Relaxed crystal structures

Fe5Pt4 (I4/mmm), relaxed in r2SCAN:
{"group": "I4/mmm", "cell": {"a": 2.738, "c": 32.985}, "sites": [["Fe", "2a", 0, 0, 0], ["Fe", "4e", 0, 0, 0.1127], ["Fe", "4e", 0, 0, 0.2247], ["Pt", "4e", 0, 0, 0.4438], ["Pt", "4e", 0, 0, 0.33]]}
